Relaxed structures: Im-3m Mo(100) on I4/m Ti4O5(001)

4 cells of Mo(100) on 1 of Ti4O5(001), with [010] along [100]; the film is strained by +4.7% and +4.7% in the plane and −2.8% along its normal. The learned potential PET-MAD placed the film on the substrate, for up to three pairs of terminations. DFT then relaxed up to 6 Å on each side of the interface, with the rest of the substrate held and the rest of the film rigid, and the same atoms of each slab alone.

The interface (Mo32O30Ti24), relaxed in r2SCAN+rVV10:
86
Lattice="6.5905 0 0 0 6.5905 0 0 0 36" pbc="T T F"
O 2.063 0.709 6.562
O 5.966 2.101 6.572
O 3.282 3.294 6.561
O 0.589 4.484 6.562
O 4.505 5.875 6.565
Ti 4.095 1.274 6.828
Ti 1.371 2.575 6.806
Ti 5.195 4.013 6.807
Ti 2.463 5.297 6.832
Ti 1.893 0.565 8.647
Ti 0.771 4.711 8.646
Ti 4.679 6.03 8.646
Ti 5.801 1.863 8.656
O 1.233 2.61 8.737
O 5.336 3.976 8.736
O 6.583 6.585 8.733
O 3.805 1.363 8.812
O 2.761 5.234 8.819
O 2.053 0.638 10.787
Ti 4.03 1.425 10.817
O 6.002 2.01 10.774
Ti 1.41 2.635 10.826
O 3.292 3.291 10.845
Ti 5.17 3.954 10.827
O 0.579 4.576 10.773
Ti 2.553 5.154 10.828
O 4.529 5.95 10.787
O 3.887 1.26 12.84
O 1.258 2.69 12.843
O 2.705 5.337 12.818
Ti 1.85 0.712 12.888
Ti 5.873 1.863 12.901
O 5.328 3.895 12.854
Ti 0.716 4.719 12.872
Ti 4.744 5.893 12.881
O 0.005 6.585 12.875
Ti 2.601 5.136 14.826
O 2.075 0.623 14.94
Ti 4.041 1.364 14.873
Ti 1.36 2.558 14.861
O 3.267 3.234 14.877
Ti 5.146 3.95 14.887
O 4.553 5.932 14.942
O 5.967 2.018 15.014
O 0.608 4.512 14.962
O 2.66 5.376 16.731
O 5.208 3.844 16.947
O 0.063 0.009 16.963
O 4.002 1.144 16.969
O 1.232 2.673 16.952
Ti 0.832 4.725 17.102
Ti 4.758 5.79 17.121
Ti 1.984 0.777 17.183
Ti 5.883 1.89 17.359
Mo 4.173 3.584 19.032
Mo 0.565 0.003 19.117
Mo 3.918 0.357 19.112
Mo 0.84 3.232 19.103
Mo 2.378 1.827 20.514
Mo 5.626 1.826 20.513
Mo 5.577 5.007 20.472
Mo 2.346 5.068 20.485
Mo 3.986 0.116 22.08
Mo 0.71 0.158 22.086
Mo 3.988 3.43 22.075
Mo 0.705 3.45 22.082
Mo 2.336 1.782 23.577
Mo 5.633 1.789 23.574
Mo 2.339 5.078 23.569
Mo 5.634 5.091 23.561
Mo 0.697 0.142 25.115
Mo 3.992 0.142 25.115
Mo 0.697 3.437 25.115
Mo 3.992 3.437 25.115
Mo 2.348 1.793 26.597
Mo 5.643 1.793 26.597
Mo 2.348 5.088 26.597
Mo 5.643 5.088 26.597
Mo 0.7 0.145 28.21
Mo 3.996 0.145 28.21
Mo 0.7 3.44 28.21
Mo 3.996 3.44 28.21
Mo 2.353 1.796 29.448
Mo 5.648 1.796 29.448
Mo 2.353 5.092 29.448
Mo 5.648 5.092 29.448

The strained slab of Im-3m Mo(100) alone (Mo32), relaxed in r2SCAN+rVV10:
32
Lattice="6.5905 0 0 0 6.5905 0 0 0 24" pbc="T T F"
Mo 0.565 0.136 6.941
Mo 3.86 0.136 6.941
Mo 0.565 3.431 6.941
Mo 3.86 3.431 6.941
Mo 2.209 1.783 8.168
Mo 5.505 1.783 8.168
Mo 2.209 5.078 8.168
Mo 5.505 5.078 8.168
Mo 0.561 0.135 9.787
Mo 3.857 0.135 9.787
Mo 0.561 3.43 9.787
Mo 3.857 3.43 9.787
Mo 2.208 1.782 11.238
Mo 5.504 1.782 11.238
Mo 2.208 5.077 11.238
Mo 5.504 5.077 11.238
Mo 0.56 0.135 12.779
Mo 3.856 0.135 12.779
Mo 0.56 3.43 12.779
Mo 3.856 3.43 12.779
Mo 2.212 1.785 14.261
Mo 5.507 1.785 14.261
Mo 2.212 5.08 14.261
Mo 5.507 5.08 14.261
Mo 0.564 0.138 15.874
Mo 3.86 0.138 15.874
Mo 0.564 3.433 15.874
Mo 3.86 3.433 15.874
Mo 2.217 1.789 17.113
Mo 5.512 1.789 17.113
Mo 2.217 5.084 17.113
Mo 5.512 5.084 17.113
